Relaxed structures: F-43m ZnS(110) on Pnnm OsAs2(001)

5 cells of ZnS(110) on 3 of OsAs2(001), with [001] along [100]; the film is strained by +0.8% and −2.1% in the plane and +0.3% along its normal. The learned potential PET-MAD placed the film on the substrate, for up to three pairs of terminations. DFT then relaxed up to 6 Å on each side of the interface, with the rest of the substrate held and the rest of the film rigid, and the same atoms of each slab alone.

The interface (90 As, 45 Os, 50 S and 50 Zn atoms), relaxed in r2SCAN+rVV10:
235
Lattice="5.4111 0 0 0 18.59 0 0 0 53.76" pbc="T T F"
As 0.907 2.188 6.672
As 4.51 3.999 6.685
As 0.907 8.384 6.672
As 4.51 10.196 6.685
As 0.907 14.581 6.672
As 4.51 16.392 6.685
Os 0.001 0 6.832
Os 0.001 6.197 6.832
Os 0.001 12.394 6.832
As 3.626 0.836 8.127
As 1.788 5.362 8.123
As 3.626 7.033 8.127
As 1.788 11.559 8.123
As 3.626 13.229 8.127
As 1.788 17.756 8.123
Os 2.705 3.098 8.184
Os 2.705 9.294 8.184
Os 2.705 15.491 8.184
Os 5.41 0 9.709
As 0.922 2.268 9.697
As 4.488 3.93 9.699
Os 5.41 6.197 9.709
As 0.922 8.465 9.697
As 4.488 10.127 9.699
Os 5.41 12.393 9.709
As 0.922 14.661 9.697
As 4.488 16.324 9.699
As 3.64 0.826 11.213
Os 2.706 3.098 11.208
As 1.774 5.372 11.212
As 3.64 7.022 11.213
Os 2.706 9.294 11.208
As 1.774 11.569 11.212
As 3.64 13.219 11.213
Os 2.706 15.491 11.208
As 1.774 17.765 11.212
Os 0 0 12.741
As 0.923 2.27 12.741
As 4.488 3.927 12.741
Os 0 6.197 12.741
As 0.923 8.466 12.741
As 4.488 10.124 12.741
Os 0 12.393 12.741
As 0.923 14.663 12.741
As 4.488 16.32 12.741
As 3.629 0.829 14.255
Os 2.706 3.098 14.255
As 1.782 5.368 14.255
As 3.629 7.026 14.255
Os 2.706 9.295 14.255
As 1.782 11.565 14.255
As 3.629 13.222 14.255
Os 2.706 15.492 14.255
As 1.782 17.761 14.255
Os 0 0 15.769
As 0.923 2.27 15.769
As 4.488 3.927 15.769
Os 0 6.197 15.769
As 0.923 8.466 15.769
As 4.488 10.124 15.769
Os 0 12.393 15.769
As 0.923 14.663 15.769
As 4.488 16.32 15.769
As 3.629 0.829 17.282
Os 2.706 3.098 17.282
As 1.782 5.368 17.282
As 3.629 7.026 17.282
Os 2.706 9.295 17.282
As 1.782 11.565 17.282
As 3.629 13.222 17.282
Os 2.706 15.492 17.282
As 1.782 17.761 17.282
Os 0 0 18.796
As 0.923 2.27 18.796
As 4.488 3.927 18.796
Os 0 6.197 18.796
As 0.923 8.466 18.796
As 4.488 10.124 18.796
Os 0 12.393 18.796
As 0.923 14.663 18.796
As 4.488 16.32 18.796
As 3.629 0.829 20.31
Os 2.706 3.098 20.31
As 1.782 5.368 20.31
As 3.629 7.026 20.31
Os 2.706 9.295 20.31
As 1.782 11.565 20.31
As 3.629 13.222 20.31
Os 2.706 15.492 20.31
As 1.782 17.761 20.31
Os 0 0 21.823
As 0.923 2.27 21.823
As 4.488 3.927 21.823
Os 0 6.197 21.823
As 0.923 8.466 21.823
As 4.488 10.124 21.823
Os 0 12.393 21.823
As 0.923 14.663 21.823
As 4.488 16.32 21.823
As 3.624 7.009 23.347
Os 2.713 9.3 23.324
As 1.793 11.568 23.324
As 3.628 13.228 23.328
Os 2.701 15.499 23.342
As 3.632 0.827 23.369
Os 2.699 3.099 23.355
As 1.769 5.367 23.376
As 1.774 17.773 23.372
As 0.925 8.445 24.82
As 4.522 10.127 24.765
Os 0.007 12.395 24.816
As 0.902 14.67 24.816
As 4.485 16.329 24.846
As 0.909 2.269 24.859
As 4.47 3.923 24.881
Os 5.395 6.2 24.852
Os 5.402 18.586 24.882
Os 2.681 9.315 26.262
Os 2.711 15.471 26.306
As 3.621 0.835 26.434
Os 2.678 3.103 26.379
As 3.601 7.042 26.373
As 1.761 11.577 26.399
As 3.641 13.217 26.37
As 1.754 5.393 26.513
As 1.78 17.761 26.503
As 4.543 10.062 27.572
Os 5.4 6.352 27.811
Os 5.348 12.366 27.822
As 0.949 14.546 27.753
Os 5.388 0.009 27.887
As 0.896 2.228 27.856
As 4.49 16.219 27.895
As 4.511 4.078 27.952
As 1.022 8.537 27.952
Zn 1.913 5.985 29.565
Zn 2.591 9.352 29.631
S 3.861 11.789 29.648
Zn 1.837 17.611 29.551
S 3.848 0.347 29.745
S 3.935 7.369 29.676
Zn 2.253 13.541 29.76
Zn 2.375 2.093 29.921
S 3.506 15.547 29.91
S 3.479 4.085 30.008
Zn 5.096 7.795 31.647
S 1.128 9.687 31.558
Zn 5.137 11.555 31.649
S 0.948 2.232 31.727
Zn 5.051 4.16 31.736
S 1.008 13.48 31.706
Zn 5.014 15.354 31.682
S 1 17.173 31.714
Zn 4.981 0.375 31.76
S 1.052 5.954 31.763
S 3.757 11.551 33.539
S 3.676 0.412 33.635
Zn 2.321 2.279 33.597
S 3.716 4.114 33.627
Zn 2.396 6.007 33.62
S 3.758 7.875 33.564
Zn 2.33 9.703 33.56
Zn 2.366 13.409 33.599
S 3.722 15.278 33.607
Zn 2.338 17.126 33.593
Zn 5.057 0.41 35.497
S 1.021 2.269 35.496
Zn 5.057 4.128 35.497
S 1.021 5.987 35.496
Zn 5.057 7.846 35.497
S 1.021 9.705 35.496
Zn 5.057 11.564 35.497
S 1.021 13.423 35.496
Zn 5.057 15.282 35.497
S 1.021 17.141 35.496
S 3.727 0.41 37.401
Zn 2.352 2.269 37.401
S 3.727 4.128 37.401
Zn 2.352 5.987 37.401
S 3.727 7.846 37.401
Zn 2.352 9.705 37.401
S 3.727 11.564 37.401
Zn 2.352 13.423 37.401
S 3.727 15.282 37.401
Zn 2.352 17.141 37.401
Zn 5.057 0.41 39.306
S 1.021 2.269 39.305
Zn 5.057 4.128 39.306
S 1.021 5.987 39.305
Zn 5.057 7.846 39.306
S 1.021 9.705 39.305
Zn 5.057 11.564 39.306
S 1.021 13.423 39.305
Zn 5.057 15.282 39.306
S 1.021 17.141 39.305
S 3.727 0.41 41.21
Zn 2.352 2.269 41.21
S 3.727 4.128 41.21
Zn 2.352 5.987 41.21
S 3.727 7.846 41.21
Zn 2.352 9.705 41.21
S 3.727 11.564 41.21
Zn 2.352 13.423 41.21
S 3.727 15.282 41.21
Zn 2.352 17.141 41.21
Zn 5.067 0.417 43.084
S 1.038 2.275 43.134
Zn 5.067 4.135 43.084
S 1.038 5.993 43.134
Zn 5.067 7.853 43.084
S 1.038 9.711 43.134
Zn 5.067 11.57 43.084
S 1.038 13.429 43.134
Zn 5.067 15.289 43.084
S 1.038 17.147 43.134
S 3.722 0.421 44.989
S 3.722 4.139 44.989
S 3.722 7.857 44.989
S 3.722 11.575 44.989
S 3.722 15.293 44.989
Zn 2.34 2.28 45.103
Zn 2.34 5.998 45.103
Zn 2.34 9.716 45.103
Zn 2.34 13.434 45.103
Zn 2.34 17.152 45.103
Zn 0.022 0.422 46.467
Zn 0.022 4.14 46.467
Zn 0.022 7.858 46.467
Zn 0.022 11.576 46.467
Zn 0.022 15.294 46.467
S 1.112 2.28 47.049
S 1.112 5.998 47.049
S 1.112 9.716 47.049
S 1.112 13.434 47.049
S 1.112 17.152 47.049

The strained slab of F-43m ZnS(110) alone (50 S and 50 Zn atoms), relaxed in r2SCAN+rVV10:
100
Lattice="5.4111 0 0 0 18.59 0 0 0 30.72" pbc="T T F"
S 3.806 0.402 6.662
S 3.808 4.119 6.662
S 3.807 7.836 6.663
S 3.807 11.555 6.664
S 3.807 15.274 6.664
Zn 2.718 2.262 7.247
Zn 2.719 5.979 7.247
Zn 2.719 9.697 7.246
Zn 2.72 13.415 7.246
Zn 2.718 17.133 7.246
Zn 5.035 0.399 8.611
Zn 5.035 4.117 8.611
Zn 5.036 7.835 8.611
Zn 5.036 11.553 8.611
Zn 5.035 15.271 8.611
S 1.006 2.258 8.727
S 1.006 5.976 8.727
S 1.006 9.693 8.727
S 1.006 13.412 8.727
S 1.006 17.13 8.727
S 3.735 0.394 10.583
Zn 2.352 2.254 10.63
S 3.734 4.113 10.583
Zn 2.352 5.972 10.63
S 3.734 7.831 10.582
Zn 2.352 9.69 10.63
S 3.735 11.549 10.582
Zn 2.352 13.408 10.63
S 3.734 15.267 10.583
Zn 2.352 17.126 10.63
Zn 5.044 0.388 12.505
S 1.008 2.247 12.505
Zn 5.044 4.106 12.505
S 1.008 5.965 12.505
Zn 5.044 7.824 12.505
S 1.008 9.683 12.505
Zn 5.044 11.542 12.505
S 1.008 13.401 12.505
Zn 5.044 15.26 12.505
S 1.008 17.119 12.505
S 3.713 0.388 14.409
Zn 2.338 2.247 14.41
S 3.713 4.106 14.409
Zn 2.338 5.965 14.41
S 3.713 7.824 14.409
Zn 2.338 9.683 14.41
S 3.713 11.542 14.409
Zn 2.338 13.401 14.41
S 3.713 15.26 14.409
Zn 2.338 17.119 14.41
Zn 5.044 0.388 16.315
S 1.008 2.247 16.314
Zn 5.044 4.106 16.315
S 1.008 5.965 16.314
Zn 5.044 7.824 16.315
S 1.008 9.683 16.314
Zn 5.044 11.542 16.315
S 1.008 13.401 16.314
Zn 5.044 15.26 16.315
S 1.008 17.119 16.314
S 3.713 0.388 18.219
Zn 2.338 2.247 18.219
S 3.713 4.106 18.219
Zn 2.338 5.965 18.219
S 3.713 7.824 18.219
Zn 2.338 9.683 18.219
S 3.713 11.542 18.219
Zn 2.338 13.401 18.219
S 3.713 15.26 18.219
Zn 2.338 17.119 18.219
Zn 5.054 0.395 20.093
S 1.025 2.254 20.142
Zn 5.054 4.113 20.093
S 1.025 5.972 20.142
Zn 5.054 7.831 20.093
S 1.025 9.69 20.142
Zn 5.054 11.549 20.093
S 1.025 13.408 20.142
Zn 5.054 15.267 20.093
S 1.025 17.126 20.142
S 3.708 0.4 21.997
S 3.708 4.118 21.997
S 3.708 7.836 21.997
S 3.708 11.554 21.997
S 3.708 15.272 21.997
Zn 2.327 2.258 22.112
Zn 2.327 5.976 22.112
Zn 2.327 9.694 22.112
Zn 2.327 13.412 22.112
Zn 2.327 17.13 22.112
Zn 0.009 0.401 23.475
Zn 0.009 4.119 23.475
Zn 0.009 7.837 23.475
Zn 0.009 11.555 23.475
Zn 0.009 15.273 23.475
S 1.099 2.259 24.058
S 1.099 5.977 24.058
S 1.099 9.695 24.058
S 1.099 13.413 24.058
S 1.099 17.131 24.058
